Relaxed structures from a DFT study of the Ga vacancy at the Ga core of the 90° Shockley partial in GaAs (F-43m)

They can include metastable forms and reference structures, such as a clean host or a free molecule. Learned potentials proposed many of the starting structures, and made any amorphous part.

The defect in the dipole's cell (As288Ga287, charge -1), relaxed in r2SCAN:
575
Lattice="19.6274 -19.6999 0.0151 21.968 19.6999 -0.0305 0 0 16.0337" pbc="T T T"
As 20.454 -16.825 0.02
Ga 22.751 -15.997 0.026
As 15.684 -13.536 0.016
As 22.635 -13.539 0.015
Ga 18.008 -12.713 0.017
Ga 24.918 -12.679 0.009
As 10.981 -10.252 0.028
As 17.972 -10.253 0.01
Ga 20.293 -9.437 0.006
As 20.324 -6.977 0.001
Ga 22.64 -6.152 -0.002
Ga 29.506 -6.195 0.015
Ga 8.656 -6.048 0.028
As 29.562 -3.736 0.008
As 8.622 -3.569 0.033
Ga 3.849 -2.859 0.03
Ga 1.152 0.419 0.035
Ga 13.553 0.514 -0.005
As 35.449 2.826 0.007
As 7.678 2.932 0.009
Ga 23.441 3.71 -0.013
Ga 37.766 3.707 -0.006
Ga 9.94 3.793 0.031
As 16.643 6.119 -0.004
As 30.595 6.107 0.032
As 23.568 6.167 -0.006
Ga 18.945 6.949 -0.008
Ga 25.902 6.989 0.001
Ga 32.936 6.96 0.004
As 12.136 9.418 -0.014
As 19.002 9.409 -0.001
As 25.956 9.455 0
Ga 14.429 10.207 0.024
Ga 21.302 10.251 -0.007
Ga 28.288 10.294 0.014
As 21.285 12.712 -0.008
As 28.293 12.769 0.002
Ga 16.692 13.465 -0.01
Ga 23.593 13.545 -0.007
As 23.502 16.003 -0.013
Ga 18.86 16.799 -0.016
As 3.507 -0.408 0.102
Ga 30.577 3.622 0.085
As 14.408 12.648 0.066
Ga 31.874 -3.012 0.214
Ga 8.304 0.523 0.158
As 32.431 -0.623 0.725
As 34.727 -0.614 1.745
As 12.22 -3.587 1.918
As 28.782 -0.47 1.944
As 14.884 -0.373 1.937
Ga 17.261 0.403 1.946
Ga 24.294 0.428 1.924
As 16.994 -16.819 2.017
Ga 19.303 -15.988 2.023
As 19.178 -13.536 2.017
As 26.057 -13.497 1.998
Ga 14.475 -12.748 2.02
Ga 21.486 -12.718 2.016
As 14.468 -10.268 2.014
As 21.444 -10.262 2.008
As 28.304 -10.242 1.991
Ga 30.615 -9.502 1.999
Ga 9.815 -9.384 2.034
Ga 16.803 -9.436 2.015
Ga 23.745 -9.432 2.007
As 30.607 -7.073 2.004
As 16.839 -6.968 2.014
As 23.769 -6.978 2.001
As 9.835 -6.896 2.031
Ga 19.174 -6.154 2.005
Ga 26.073 -6.168 1.998
Ga 12.181 -6.052 1.963
As 19.291 -3.695 2.004
As 26.162 -3.711 1.992
As 5.079 -3.644 2.036
Ga 35.11 -3.033 2.008
Ga 21.625 -2.861 1.991
Ga 28.467 -2.928 2.009
Ga 14.611 -2.819 1.961
As 21.933 -0.411 1.969
Ga 39.294 0.43 1.977
As 10.877 2.717 1.974
As 17.63 2.847 1.981
As 4.265 2.873 2.012
As 24.61 2.875 1.979
Ga 34.156 3.574 2.011
Ga 13.032 3.74 2.011
Ga 19.95 3.682 1.98
Ga 26.988 3.673 1.992
Ga 6.519 3.759 1.996
As 20.093 6.14 1.993
As 27.075 6.142 1.998
As 34.1 6.073 1.998
As 13.235 6.181 1.999
Ga 29.426 6.948 2.041
Ga 8.714 7.026 1.958
Ga 15.528 6.95 2.004
Ga 22.406 6.982 1.995
As 15.568 9.397 2.02
As 22.465 9.443 1.998
As 29.46 9.435 2.018
Ga 17.856 10.226 2.003
Ga 24.784 10.279 2.001
As 17.833 12.68 2.005
As 24.78 12.743 1.998
Ga 20.119 13.519 1.996
Ga 27.105 13.592 2.008
As 20.018 15.976 1.986
Ga 22.303 16.815 1.986
As 21.985 19.273 1.991
Ga 32.892 -6.3 2.113
Ga 7.42 -2.757 2.079
Ga 4.762 0.436 2.06
As 31.703 2.774 2.137
As 32.857 -3.868 2.238
As 7.193 -0.294 2.212
Ga 31.028 0.4 2.45
As 11.543 -0.297 3.526
As 38.092 -0.43 3.919
Ga 27.631 0.409 3.896
Ga 35.705 0.415 3.883
Ga 9.881 3.837 3.872
As 20.455 -16.827 4.024
Ga 22.75 -16.001 4.033
As 15.681 -13.548 4.019
As 22.628 -13.548 4.02
Ga 18.006 -12.723 4.018
Ga 24.919 -12.719 4.015
As 10.981 -10.264 4.03
As 17.975 -10.264 4.012
As 24.867 -10.271 4.011
Ga 27.16 -9.469 4
Ga 13.308 -9.394 4.012
Ga 20.294 -9.443 4.01
As 20.328 -6.985 4.003
As 27.157 -7.034 4.003
As 13.326 -6.912 3.994
Ga 29.468 -6.329 4.008
Ga 22.639 -6.153 4.001
Ga 15.674 -6.103 4.01
Ga 8.678 -5.993 4.042
As 29.46 -3.913 3.998
As 36.244 -3.767 4.031
As 22.752 -3.696 3.991
As 15.753 -3.634 4.006
Ga 3.816 -2.869 4.022
Ga 18.124 -2.851 3.997
Ga 25.065 -2.871 3.99
Ga 11.202 -2.652 3.986
As 3.506 -0.411 4.008
As 18.387 -0.401 3.988
As 25.328 -0.418 3.96
Ga 1.173 0.42 3.993
Ga 13.817 0.37 4.024
Ga 20.769 0.417 3.974
As 14.227 2.84 3.954
As 28.134 2.832 4.019
As 21.102 2.865 3.979
As 35.42 2.857 3.998
As 7.59 3.02 4.025
Ga 16.512 3.663 3.993
Ga 23.443 3.698 3.981
Ga 37.763 3.695 3.982
As 16.654 6.123 4.004
As 23.572 6.16 3.992
As 9.828 6.264 3.97
Ga 32.938 6.945 4.011
Ga 12.122 7.015 3.993
Ga 18.951 6.951 3.999
Ga 25.906 6.987 3.998
As 12.127 9.446 4.005
As 19.003 9.407 4.002
As 25.962 9.456 4.001
Ga 14.435 10.191 4.032
Ga 21.301 10.249 4.002
Ga 28.295 10.303 4.014
As 21.279 12.707 4
As 28.311 12.784 4.008
Ga 16.691 13.481 4.016
Ga 23.583 13.537 3.998
As 23.48 15.993 3.991
Ga 18.862 16.817 3.983
As 8.721 -3.498 4.06
Ga 30.561 3.614 4.131
As 30.589 6.099 4.074
As 14.425 12.623 4.075
Ga 31.67 -3.038 4.241
Ga 8.113 0.635 4.363
As 31.149 -0.634 4.769
Ga 10.349 0.575 5.4
As 28.841 -0.615 5.757
As 34.786 -0.478 5.932
Ga 39.276 0.416 5.932
As 10.906 2.942 5.903
As 16.969 -16.83 6.021
Ga 19.284 -16.003 6.027
As 19.168 -13.547 6.025
As 26.039 -13.498 6.041
Ga 14.513 -12.71 6.024
Ga 21.477 -12.728 6.025
As 21.435 -10.27 6.018
As 14.489 -10.245 6.01
As 28.301 -10.241 6.011
Ga 30.608 -9.481 6.026
Ga 9.815 -9.397 6.036
Ga 16.819 -9.426 6.012
Ga 23.735 -9.442 6.012
As 16.854 -6.966 5.997
As 23.755 -6.99 6.009
As 30.604 -7.049 6.036
As 9.83 -6.911 6.038
Ga 19.185 -6.15 6.002
Ga 26.057 -6.194 6.007
Ga 12.179 -6.065 6.023
As 5.006 -3.702 6.028
As 19.303 -3.693 5.985
As 26.122 -3.747 6.004
As 12.23 -3.593 6.025
Ga 28.422 -3.02 5.981
Ga 21.634 -2.861 5.992
Ga 35.086 -2.943 6.019
Ga 7.314 -2.818 6.024
Ga 14.621 -2.785 6.048
As 21.928 -0.41 5.971
Ga 17.259 0.409 6.032
Ga 24.259 0.44 5.972
As 4.236 2.873 6.033
As 17.662 2.855 5.991
As 24.589 2.884 5.993
Ga 13.194 3.709 5.964
Ga 19.976 3.681 5.989
Ga 26.951 3.698 5.993
Ga 34.236 3.689 6.042
Ga 6.499 3.758 6.035
As 20.103 6.141 6
As 13.242 6.163 5.984
As 27.061 6.159 6.01
As 34.154 6.15 6.014
Ga 8.699 7.022 5.98
Ga 15.536 6.954 6.01
Ga 22.414 6.973 5.998
Ga 29.409 6.972 6.049
As 15.57 9.4 6.034
As 22.461 9.432 6.004
As 29.452 9.447 6.025
Ga 17.863 10.219 6.007
Ga 24.777 10.256 6.005
As 17.844 12.668 6.008
As 24.753 12.715 6.003
Ga 20.123 13.53 6.002
Ga 27.07 13.546 6.003
As 20.019 15.989 5.992
Ga 22.306 16.826 5.994
As 22.008 19.287 5.969
Ga 32.901 -6.289 6.089
As 6.752 -0.411 6.127
As 14.872 -0.333 6.128
Ga 4.483 0.409 6.08
As 32.871 -3.853 6.17
As 31.904 2.825 6.152
Ga 32.554 0.444 6.458
As 10.182 -0.402 7.679
Ga 10.827 -2.785 7.925
As 25.472 -0.411 7.92
Ga 27.872 0.423 7.89
Ga 35.947 0.389 7.889
Ga 9.871 3.774 7.927
As 20.435 -16.83 8.039
Ga 22.726 -16 8.041
As 15.686 -13.541 8.032
As 22.624 -13.541 8.034
Ga 18.01 -12.717 8.032
Ga 24.905 -12.678 8.028
As 10.98 -10.259 8.043
As 17.974 -10.257 8.021
As 24.877 -10.231 8.021
Ga 13.319 -9.43 8.021
Ga 20.293 -9.437 8.021
Ga 27.177 -9.421 8.01
As 13.363 -6.964 7.996
As 20.325 -6.976 8.012
As 27.198 -6.973 8.016
Ga 29.505 -6.194 8.031
Ga 8.601 -6.118 8.042
Ga 15.707 -6.147 8.008
Ga 22.639 -6.147 8.012
As 36.238 -3.791 8.007
As 8.512 -3.665 8.045
As 15.833 -3.693 7.99
As 22.755 -3.685 8.001
As 29.562 -3.735 8.025
Ga 3.822 -2.867 8.044
Ga 18.184 -2.871 8
Ga 25.072 -2.855 8
As 18.51 -0.425 7.97
As 38.252 -0.434 7.977
Ga 20.826 0.42 7.974
As 35.451 2.824 8.024
As 7.628 2.876 8.014
As 21.117 2.869 7.997
As 28.166 2.861 7.977
As 14.343 3.003 7.992
Ga 16.621 3.748 7.999
Ga 23.447 3.707 8
Ga 37.768 3.703 8.012
As 30.593 6.104 8.048
As 9.83 6.212 7.971
As 16.699 6.185 8.013
As 23.567 6.162 8.008
Ga 12.129 6.98 7.985
Ga 18.989 6.99 8.008
Ga 25.898 6.977 8.016
Ga 32.935 6.955 8.02
As 12.129 9.414 8.001
As 19.019 9.437 8.016
As 25.942 9.437 8.016
Ga 14.426 10.205 8.038
Ga 21.315 10.265 8.009
Ga 28.269 10.261 8.031
As 21.284 12.72 8.009
As 28.249 12.723 8.017
Ga 16.693 13.465 8.007
Ga 23.588 13.544 8.01
As 23.483 15.999 8.005
Ga 18.864 16.8 8.002
As 3.46 -0.418 8.123
Ga 1.123 0.412 8.057
Ga 7.902 0.391 8.109
Ga 30.574 3.62 8.1
As 14.407 12.647 8.082
Ga 31.875 -3.012 8.23
Ga 13.866 0.616 8.224
As 32.434 -0.623 8.742
Ga 11.643 0.617 9.299
As 34.73 -0.614 9.763
As 12.253 -3.587 9.873
Ga 24.302 0.431 9.94
As 10.961 2.934 9.915
As 16.993 -16.821 10.04
Ga 19.301 -15.991 10.047
As 19.176 -13.538 10.037
As 26.045 -13.51 10.015
Ga 14.477 -12.756 10.038
Ga 21.483 -12.718 10.037
As 14.473 -10.278 10.029
As 21.442 -10.261 10.026
As 28.3 -10.246 10.006
Ga 30.611 -9.503 10.013
Ga 16.808 -9.445 10.028
Ga 23.741 -9.428 10.026
As 30.605 -7.074 10.021
As 16.849 -6.979 10.023
As 23.766 -6.974 10.018
As 9.836 -6.903 10.039
Ga 19.181 -6.157 10.019
Ga 26.069 -6.162 10.016
Ga 12.189 -6.064 9.961
As 19.308 -3.696 10.014
As 26.158 -3.705 10.009
Ga 35.112 -3.034 10.026
Ga 21.638 -2.856 10.006
Ga 28.464 -2.926 10.025
Ga 14.688 -2.82 9.972
As 28.775 -0.467 9.958
As 15.209 -0.407 10.001
As 21.949 -0.406 9.981
Ga 17.489 0.407 10.006
Ga 39.303 0.428 10.009
As 4.242 2.866 10.029
As 17.698 2.866 10.004
As 24.612 2.877 9.998
Ga 34.156 3.571 10.029
Ga 6.498 3.743 9.99
Ga 19.997 3.696 10.008
Ga 26.988 3.673 10.011
Ga 13.202 3.817 9.972
As 27.076 6.142 10.017
As 34.1 6.07 10.016
As 13.261 6.239 10.011
As 20.116 6.153 10.012
Ga 8.697 7.021 9.965
Ga 15.563 6.982 10.018
Ga 22.422 6.988 10.015
As 15.578 9.421 10.038
As 22.468 9.446 10.017
As 29.46 9.432 10.035
Ga 17.868 10.241 10.022
Ga 24.784 10.274 10.02
As 17.837 12.69 10.024
As 24.767 12.734 10.017
Ga 20.124 13.526 10.017
Ga 27.088 13.572 10.026
As 20.021 15.981 10.008
Ga 22.305 16.819 10.012
As 21.999 19.277 10.039
Ga 9.818 -9.391 10.051
Ga 32.892 -6.301 10.13
As 5.04 -3.669 10.055
Ga 7.364 -2.793 10.094
Ga 4.673 0.419 10.111
Ga 29.427 6.945 10.059
As 31.7 2.774 10.154
As 32.858 -3.869 10.255
As 7.05 -0.343 10.264
Ga 31.024 0.4 10.464
As 11.783 -0.373 11.584
Ga 11.22 -2.756 11.931
As 38.09 -0.43 11.943
Ga 27.63 0.41 11.917
Ga 35.704 0.415 11.902
Ga 9.843 3.814 11.939
As 15.681 -13.55 12.039
As 22.628 -13.549 12.042
Ga 18.006 -12.723 12.038
Ga 24.918 -12.721 12.033
As 10.982 -10.264 12.049
As 17.975 -10.265 12.032
As 24.867 -10.272 12.026
Ga 27.16 -9.469 12.017
Ga 13.311 -9.401 12.023
Ga 20.293 -9.443 12.029
As 20.328 -6.984 12.022
As 27.155 -7.034 12.019
As 13.336 -6.919 11.996
Ga 29.466 -6.329 12.025
Ga 15.691 -6.127 12.022
Ga 22.638 -6.15 12.02
As 29.458 -3.912 12.013
As 15.795 -3.665 12.012
As 22.752 -3.693 12.012
Ga 18.163 -2.86 12.015
Ga 25.065 -2.867 12.011
As 25.326 -0.413 11.984
Ga 14.064 0.385 11.978
Ga 20.846 0.419 12.024
As 28.133 2.833 12.039
As 14.263 2.865 11.961
As 21.122 2.871 12.016
As 35.419 2.857 12.017
As 7.579 2.977 12.015
Ga 16.551 3.678 11.999
Ga 23.457 3.704 12.01
Ga 37.762 3.695 12.004
As 16.668 6.136 12.019
As 9.836 6.246 11.958
As 23.58 6.166 12.016
Ga 32.938 6.944 12.03
Ga 12.126 7.022 12.01
Ga 18.965 6.959 12.015
Ga 25.912 6.992 12.019
As 19.009 9.414 12.021
As 12.124 9.451 12.021
As 25.967 9.462 12.02
Ga 21.306 10.254 12.022
Ga 28.301 10.308 12.031
As 21.283 12.711 12.021
As 28.318 12.791 12.023
Ga 16.691 13.481 12.036
Ga 23.588 13.54 12.021
As 23.487 15.996 12.017
Ga 18.862 16.817 12.004
As 20.461 -16.827 12.052
Ga 22.757 -16.003 12.059
Ga 8.69 -5.995 12.05
As 36.245 -3.767 12.051
As 8.725 -3.491 12.058
Ga 3.825 -2.867 12.058
As 3.534 -0.408 12.11
As 18.501 -0.414 12.059
Ga 1.192 0.421 12.055
Ga 30.56 3.614 12.15
As 30.589 6.1 12.093
Ga 14.435 10.193 12.051
As 14.424 12.624 12.094
Ga 31.668 -3.039 12.257
Ga 8.158 0.596 12.329
As 31.147 -0.634 12.784
Ga 10.423 0.585 13.33
As 28.841 -0.616 13.775
As 34.78 -0.479 13.948
As 10.886 2.959 13.933
As 16.972 -16.827 14.041
Ga 19.289 -16 14.049
As 19.169 -13.545 14.046
As 26.055 -13.499 14.05
Ga 14.512 -12.706 14.042
Ga 21.479 -12.726 14.045
As 21.435 -10.269 14.036
As 28.308 -10.25 14.019
As 14.487 -10.241 14.029
Ga 30.61 -9.481 14.046
Ga 16.819 -9.428 14.033
Ga 23.736 -9.442 14.028
As 16.854 -6.969 14.023
As 23.755 -6.99 14.026
Ga 19.186 -6.155 14.025
Ga 26.058 -6.195 14.025
Ga 12.195 -6.068 14.019
As 5.057 -3.67 14.05
As 19.307 -3.699 14.018
As 26.122 -3.748 14.023
As 12.259 -3.594 14.012
Ga 28.422 -3.021 13.999
Ga 21.639 -2.863 14.019
Ga 35.083 -2.943 14.036
Ga 14.649 -2.831 14.03
As 21.951 -0.414 14.03
Ga 24.275 0.441 14.011
Ga 39.272 0.419 13.956
As 17.639 2.854 14.021
As 24.597 2.886 14.021
Ga 13.165 3.724 13.951
Ga 19.965 3.682 14.018
Ga 26.957 3.703 14.017
Ga 6.537 3.759 14.049
As 20.099 6.142 14.022
As 13.239 6.172 13.998
As 27.066 6.164 14.031
As 34.154 6.151 14.033
Ga 8.717 7.008 13.991
Ga 15.534 6.952 14.024
Ga 22.414 6.977 14.02
As 22.467 9.437 14.024
As 29.457 9.456 14.044
Ga 17.862 10.216 14.026
Ga 24.786 10.269 14.025
As 17.844 12.666 14.027
As 24.774 12.731 14.023
Ga 20.123 13.529 14.022
Ga 27.097 13.573 14.025
As 20.022 15.988 14.012
Ga 22.31 16.826 14.018
As 22.003 19.285 14.003
Ga 9.82 -9.387 14.054
As 30.604 -7.048 14.052
As 9.843 -6.897 14.051
Ga 32.9 -6.289 14.107
Ga 7.381 -2.779 14.067
As 14.909 -0.381 14.111
Ga 4.628 0.424 14.15
Ga 17.301 0.409 14.055
As 4.273 2.877 14.054
Ga 34.235 3.69 14.059
Ga 29.413 6.978 14.069
As 15.57 9.397 14.052
As 32.869 -3.853 14.187
As 31.904 2.826 14.169
As 6.97 -0.356 14.256
Ga 32.55 0.444 14.474
As 10.888 -0.208 15.663
As 25.485 -0.416 15.95
Ga 27.881 0.422 15.911
Ga 35.938 0.391 15.903
As 24.882 -10.232 16.034
Ga 13.317 -9.416 16.037
Ga 27.184 -9.429 16.023
As 27.201 -6.98 16.03
As 13.354 -6.948 16.018
Ga 15.7 -6.141 16.03
As 36.236 -3.793 16.023
As 15.81 -3.687 16.025
As 22.756 -3.691 16.027
Ga 18.163 -2.877 16.022
Ga 25.074 -2.859 16.022
Ga 10.978 -2.668 15.956
As 18.463 -0.429 16.025
As 38.237 -0.436 15.99
Ga 20.796 0.418 16.012
As 14.151 2.92 16.02
As 21.104 2.867 16.02
As 28.171 2.86 15.997
Ga 16.491 3.658 16.02
As 9.847 6.227 15.989
Ga 12.137 6.985 16.016
